Relaxed structures from a DFT study of these cases:
- the reaction Y* + F* + HCOOH(g) → Y(HCOO)* + HF(g) at a top Y atom (originally bonded to 3 O and 3 F) on fluorinated bixbyite Y2O3(111), with 3.1 F per nm²
- the reaction Y(HCOO)* + 2 F* → Y vacancy + YF2(HCOO)(g) at a top Y atom (originally bonded to 3 O and 3 F) on fluorinated bixbyite Y2O3(111), with 3.1 F per nm²
- the reaction Y* + 3 F* → Y vacancy + YF3(g) at a top Y atom (originally bonded to 3 O and 3 F) on fluorinated bixbyite Y2O3(111), with 3.1 F per nm²
- the reaction Y* + 3 F* + HCOOH(g) → Y vacancy + YF2(HCOO)(g) + HF(g) at a top Y atom (originally bonded to 3 O and 3 F) on fluorinated bixbyite Y2O3(111), with 3.1 F per nm²
- a top Y atom (originally bonded to 3 O and 3 F) carrying 1 HCOO (the surface has 1 F fewer) on fluorinated bixbyite Y2O3(111), with 3.1 F per nm²

They can include metastable forms and reference structures, such as a clean host or a free molecule. Learned potentials proposed many of the starting structures, and made any amorphous part.

A slab (1 C, 11 F, 1 H, 68 O and 48 Y atoms), relaxed in r2SCAN+rVV10 with the first 43 atoms held:
129
Lattice="14.9658 0 0 -7.4829 12.9608 0 0 0 27.5" pbc="T T F"
F 4.047 0.017 6.001
F 12.923 3.493 6
F 5.474 9.456 6.006
F 0.049 6.609 6.212
F -1.782 9.61 6.212
F 1.732 9.696 6.212
O 3.622 6.319 6.573
O -3.82 6.661 6.574
O 0.197 12.935 6.573
O 10.936 0.109 6.799
O 9.258 3.16 6.781
O 2.113 3.43 6.799
O 5.593 3.358 6.781
O 7.597 6.435 6.781
O 9.4 9.412 6.8
Y -1.973 5.538 7.064
Y 3.67 8.479 7.064
Y -1.698 11.896 7.064
Y 3.773 2.04 7.223
Y 7.346 2.067 7.154
Y 11.31 2.242 7.223
Y 9.499 5.325 7.154
Y 5.602 5.561 7.154
Y 7.366 8.671 7.223
Y 0 8.637 7.348
Y 1.765 5.469 7.401
Y -3.626 8.694 7.401
Y 1.86 11.75 7.401
Y 0.272 2.369 7.498
Y -5.563 11.536 7.499
Y 5.291 12.004 7.497
O 1.866 0.789 7.745
O 13.347 1.215 7.743
O 7.237 10.947 7.746
O 5.519 0.789 8.097
O 11.52 4.381 8.097
O -0.263 4.499 8.07
O 5.409 7.783 8.095
O 3.713 10.479 8.072
O -3.451 10.934 8.072
O -1.658 7.551 8.281
O 1.77 7.746 8.28
O -0.112 10.617 8.281
O 7.583 2.311 9.301
O 5.694 5.231 9.299
O 9.165 5.4 9.299
O 11.037 1.94 9.468
O 3.652 2.428 9.458
O 7.761 8.577 9.457
O 2.038 5.158 9.619
O -4.044 8.61 9.613
O 2.001 12.148 9.623
O 0.249 2.14 9.719
O -5.752 11.671 9.715
O 5.506 12.102 9.716
Y 2.123 0.934 10.087
Y 13.098 1.359 10.103
Y 7.236 10.653 10.087
Y 5.632 1.337 10.186
Y 10.988 4.199 10.19
Y 5.825 7.403 10.181
Y 0.007 4.325 10.298
Y 7.479 4.315 10.342
Y -3.742 10.789 10.294
Y 3.741 10.811 10.307
Y 9.138 1.22 10.47
Y 3.967 4.428 10.462
Y 1.877 7.297 10.52
Y 9.331 7.299 10.459
Y -2.116 7.687 10.507
Y 0.231 10.932 10.511
O -0.231 6.493 10.883
O 1.999 9.527 10.902
O -1.756 9.908 10.871
O 4.031 0.011 10.988
O 12.942 3.473 10.993
O 5.48 9.453 10.975
O 7.198 0.05 11.168
O 11.308 6.2 11.173
O 3.93 6.691 11.178
O 5.786 3.226 11.375
O 9.265 3.397 11.372
O 7.381 6.327 11.373
O 1.662 1.106 12.315
O 7.607 10.973 12.317
O 13.188 0.85 12.358
O 0.278 4.139 12.515
O 9.455 7.845 12.549
O -4.048 10.653 12.507
O 3.83 11.143 12.546
O 9.514 0.851 12.577
O 3.439 4.265 12.554
O -1.853 7.814 12.832
O 0.182 10.621 12.806
O 1.628 7.469 12.851
Y -0.229 6.261 13.116
Y 2.185 9.676 13.143
Y -1.963 10.018 13.109
Y 0.037 0 13.22
Y -1.758 3.165 13.201
Y 5.641 9.811 13.172
Y -3.859 12.9 13.196
Y 3.637 6.417 13.406
Y -3.753 6.588 13.401
Y 0.082 12.894 13.397
Y 9.332 3.075 13.522
Y 5.449 3.32 13.527
Y 7.628 6.563 13.524
Y 9.183 9.711 13.547
Y 11.271 0.18 13.578
Y 1.96 3.097 13.552
O -2.077 5.208 13.818
O 4.019 8.556 13.823
O -1.947 12.145 13.824
O 7.333 2.18 13.893
O 9.383 5.281 13.893
O 5.694 5.493 13.89
O 11.335 2.363 13.993
O 3.8 1.966 14.057
O 7.294 8.66 14.059
F -0.047 2.016 14.397
F -5.677 11.995 14.388
F 1.942 11.877 14.465
F 1.928 5.196 14.576
F -3.94 8.697 14.564
O 6.027 11.748 14.668
C 5.455 12.028 15.798
O 4.422 12.687 15.882
H 5.944 11.639 16.703

A slab (1 C, 11 F, 1 H, 68 O and 48 Y atoms), relaxed in r2SCAN+rVV10 with the first 43 atoms held:
129
Lattice="14.9658 0 0 -7.4829 12.9608 0 0 0 27.5" pbc="T T F"
F 4.047 0.017 6.001
F 12.923 3.493 6
F 5.474 9.456 6.006
F 0.049 6.609 6.212
F -1.782 9.61 6.212
F 1.732 9.696 6.212
O 3.622 6.319 6.573
O -3.82 6.661 6.574
O 0.197 12.935 6.573
O 10.936 0.109 6.799
O 9.258 3.16 6.781
O 2.113 3.43 6.799
O 5.593 3.358 6.781
O 7.597 6.435 6.781
O 9.4 9.412 6.8
Y -1.973 5.538 7.064
Y 3.67 8.479 7.064
Y -1.698 11.896 7.064
Y 3.773 2.04 7.223
Y 7.346 2.067 7.154
Y 11.31 2.242 7.223
Y 9.499 5.325 7.154
Y 5.602 5.561 7.154
Y 7.366 8.671 7.223
Y 0 8.637 7.348
Y 1.765 5.469 7.401
Y -3.626 8.694 7.401
Y 1.86 11.75 7.401
Y 0.272 2.369 7.498
Y -5.563 11.536 7.499
Y 5.291 12.004 7.497
O 1.866 0.789 7.745
O 13.347 1.215 7.743
O 7.237 10.947 7.746
O 5.519 0.789 8.097
O 11.52 4.381 8.097
O -0.263 4.499 8.07
O 5.409 7.783 8.095
O 3.713 10.479 8.072
O -3.451 10.934 8.072
O -1.658 7.551 8.281
O 1.77 7.746 8.28
O -0.112 10.617 8.281
O 7.581 2.322 9.296
O 5.701 5.234 9.298
O 9.168 5.407 9.299
O 11.047 1.941 9.467
O 3.648 2.424 9.461
O 7.758 8.593 9.467
O 2.036 5.15 9.615
O -4.04 8.615 9.613
O 2.001 12.148 9.615
O 0.247 2.138 9.722
O -5.752 11.669 9.726
O 5.5 12.099 9.72
Y 2.115 0.932 10.104
Y 13.105 1.352 10.116
Y 7.234 10.668 10.116
Y 5.633 1.339 10.185
Y 10.994 4.206 10.189
Y 5.825 7.408 10.183
Y 0.002 4.321 10.298
Y 7.484 4.322 10.346
Y -3.734 10.792 10.294
Y 3.733 10.796 10.293
Y 9.142 1.228 10.445
Y 3.972 4.426 10.453
Y 1.871 7.278 10.507
Y 9.33 7.308 10.457
Y -2.116 7.695 10.506
Y 0.238 10.942 10.508
O -0.243 6.489 10.874
O 1.98 9.505 10.879
O -1.737 9.915 10.875
O 4.031 0.012 10.984
O 12.939 3.465 11.004
O 5.479 9.458 10.985
O 7.203 0.058 11.165
O 11.308 6.21 11.173
O 3.929 6.69 11.167
O 5.793 3.228 11.371
O 9.277 3.403 11.37
O 7.381 6.333 11.376
O 1.657 1.101 12.347
O 13.209 0.844 12.387
O 7.569 11.011 12.387
O 9.536 0.862 12.535
O 0.283 4.157 12.507
O 3.452 4.264 12.543
O 9.443 7.851 12.548
O -4.021 10.634 12.497
O 3.761 11.124 12.508
O 1.623 7.444 12.835
O -1.852 7.824 12.835
O 0.222 10.646 12.833
Y -0.243 6.259 13.106
Y 2.176 9.62 13.106
Y -1.943 10.031 13.108
Y -1.758 3.165 13.212
Y 5.605 9.819 13.186
Y -3.838 12.907 13.194
Y 0.054 0.032 13.348
Y 3.644 6.399 13.399
Y -3.76 6.601 13.401
Y 0.104 12.918 13.399
Y 11.271 0.155 13.524
Y 9.356 3.074 13.521
Y 5.464 3.326 13.522
Y 7.63 6.58 13.527
Y 9.187 9.725 13.549
Y 1.969 3.105 13.551
O -2.094 5.207 13.813
O 4.006 8.534 13.812
O -1.92 12.157 13.816
O 7.361 2.195 13.888
O 9.383 5.283 13.889
O 5.702 5.498 13.889
O 3.82 1.976 14.048
O 11.347 2.312 14.053
O 7.283 8.687 14.073
F -0.034 2.138 14.38
F -5.567 11.954 14.351
F 1.964 5.191 14.584
F -3.959 8.68 14.575
F 1.989 12.069 14.572
O 5.442 11.714 14.71
O 7.175 12.621 15.747
C 6.133 11.972 15.775
H 5.738 11.582 16.726

A molecule (1 C, 2 F, 1 H, 2 O and 1 Y atoms), relaxed in r2SCAN+rVV10:
7
pbc="F F F"
Y 0.722 0.888 -0.27
F 1.382 2.149 1.113
F 1.344 1.197 -2.13
O 0.37 -1.276 0.369
C -0.881 -1.082 0.329
O -1.38 0.036 0.006
H -1.556 -1.912 0.583
